Relaxed crystal structures

V4Fe5Zn (P4/mmm), relaxed in r2SCAN:
{"group": "P4/mmm", "cell": {"a": 2.952, "c": 14.406}, "sites": [["V", "2g", 0, 0, 0.1024], ["V", "2g", 0, 0, 0.307], ["Fe", "1c", 0.5, 0.5, 0], ["Fe", "2h", 0.5, 0.5, 0.2021], ["Fe", "2h", 0.5, 0.5, 0.3974], ["Zn", "1b", 0, 0, 0.5]]}

VFeAs2 (Pbcn), no spin, relaxed in r2SCAN:
{"group": "Pbcn", "cell": {"a": 5.57, "b": 6.994, "c": 5.816}, "sites": [["V", "4c", 0, 0.1008, 0.25], ["Fe", "4c", 0, 0.6894, 0.25], ["As", "8d", 0.2029, 0.3891, 0.088]]}
